Relaxed structures: Fm-3m BaS(100) on F-43m InSb(100)

2 cells of BaS(100) on 2 of InSb(100), with [010] along [001]; the film is strained by +2.2% and +2.2% in the plane and −0.6% along its normal. The learned potential PET-MAD placed the film on the substrate, for up to three pairs of terminations. DFT then relaxed up to 6 Å on each side of the interface, with the rest of the substrate held and the rest of the film rigid, and the same atoms of each slab alone.

The interface (12 Ba, 14 In, 12 S and 14 Sb atoms), relaxed in r2SCAN+rVV10:
52
Lattice="4.6157 4.6157 0 -4.6157 4.6157 0 0 0 51.84" pbc="T T F"
Sb -0.364 2.307 6.549
In -2.288 6.902 6.574
Sb 0.401 6.923 6.551
In -4.61 4.614 8.246
In 0.002 4.613 8.245
Sb -2.303 4.629 9.903
Sb 2.312 4.602 9.9
In -2.308 2.308 11.517
In 2.308 2.308 11.517
Sb 0 2.308 13.149
Sb 0 6.923 13.149
In 0 0 14.78
In 0 4.616 14.78
Sb -2.308 4.616 16.412
Sb 2.308 4.616 16.412
In -2.308 2.308 18.044
In 2.308 2.308 18.044
Sb 0 2.308 19.676
Sb 0 6.923 19.676
In 0 0 21.308
In 0 4.616 21.308
Sb -2.295 4.62 22.933
Sb 2.298 4.62 22.915
In 2.262 6.914 24.549
In 2.261 2.327 24.55
Sb -0.026 7.294 26.247
Sb -0.027 1.952 26.25
In -0.166 4.623 26.897
Ba 1.838 2.301 29.472
S -0.486 4.625 29.49
Ba 1.837 6.95 29.471
S 4.051 4.624 29.688
S 1.813 2.308 32.641
S 1.813 6.945 32.641
Ba -0.482 4.626 32.696
Ba 4.121 4.626 32.685
Ba 1.814 2.318 35.848
S -0.494 4.626 35.848
S 4.121 4.626 35.848
Ba 1.814 6.934 35.848
S 1.814 2.318 39.024
Ba -0.494 4.626 39.024
Ba 4.121 4.626 39.024
S 1.814 6.934 39.024
Ba 1.818 2.322 42.212
S -0.495 4.631 42.217
S 4.12 4.631 42.217
Ba 1.818 6.938 42.212
S 1.814 2.319 45.322
Ba -0.492 4.625 45.315
Ba 4.124 4.625 45.315
S 1.814 6.935 45.322

The strained slab of Fm-3m BaS(100) alone (12 Ba and 12 S atoms), relaxed in r2SCAN+rVV10:
24
Lattice="4.6157 4.6157 0 -4.6157 4.6157 0 0 0 28.8" pbc="T T F"
Ba 1.821 2.317 6.515
S -0.488 4.628 6.514
S 4.127 4.628 6.514
Ba 1.821 6.933 6.515
S 1.817 2.323 9.619
Ba -0.489 4.627 9.623
Ba 4.127 4.627 9.623
S 1.817 6.938 9.619
Ba 1.819 2.318 12.813
S -0.489 4.626 12.813
S 4.126 4.626 12.813
Ba 1.819 6.934 12.813
S 1.819 2.318 15.989
Ba -0.489 4.626 15.989
Ba 4.126 4.626 15.989
S 1.819 6.934 15.989
Ba 1.823 2.322 19.176
S -0.491 4.631 19.181
S 4.125 4.631 19.181
Ba 1.823 6.938 19.176
S 1.819 2.319 22.286
Ba -0.487 4.625 22.279
Ba 4.129 4.625 22.279
S 1.819 6.935 22.286

The interface (12 Ba, 14 In, 12 S and 14 Sb atoms), relaxed in r2SCAN+rVV10:
52
Lattice="4.6157 4.6157 0 -4.6157 4.6157 0 0 0 53.76" pbc="T T F"
Sb 0.006 2.305 6.738
In 0.005 0.554 8.845
In 0.006 4.045 8.849
Sb -2.301 4.619 10.374
Sb 2.311 4.62 10.376
In -2.288 6.929 12.034
In 2.287 6.929 12.033
Sb 0 2.308 13.656
Sb 0 6.923 13.656
In 0 0 15.288
In 0 4.616 15.288
Sb -2.308 4.616 16.92
Sb 2.308 4.616 16.92
In -2.308 2.308 18.552
In 2.308 2.308 18.552
Sb 0 2.308 20.184
Sb 0 6.923 20.184
In 0 0 21.816
In 0 4.616 21.816
Sb -2.308 4.616 23.448
Sb 2.308 4.616 23.448
In 2.242 2.26 25.08
In 2.239 6.971 25.079
Sb -0.038 2.533 26.73
Sb -0.037 6.696 26.734
In 4.146 4.615 27.877
In 1.317 4.612 28.389
Sb -2.614 4.642 29.233
Ba -0.866 2.241 31.113
S 1.271 4.626 31.121
Ba -0.866 7.012 31.122
S -3.155 4.621 31.652
S -0.924 2.291 34.383
Ba 1.364 4.625 34.369
S -0.925 6.959 34.385
Ba -3.218 4.625 34.547
Ba -0.928 2.317 37.601
S -3.236 4.625 37.601
S 1.38 4.625 37.601
Ba -0.928 6.933 37.601
S -0.928 2.317 40.777
Ba -3.236 4.625 40.777
Ba 1.38 4.625 40.777
S -0.928 6.933 40.777
Ba -0.923 2.321 43.965
S -3.237 4.63 43.97
S 1.379 4.63 43.97
Ba -0.923 6.937 43.965
S -0.927 2.318 47.075
Ba -3.233 4.625 47.068
Ba 1.382 4.625 47.068
S -0.927 6.934 47.075
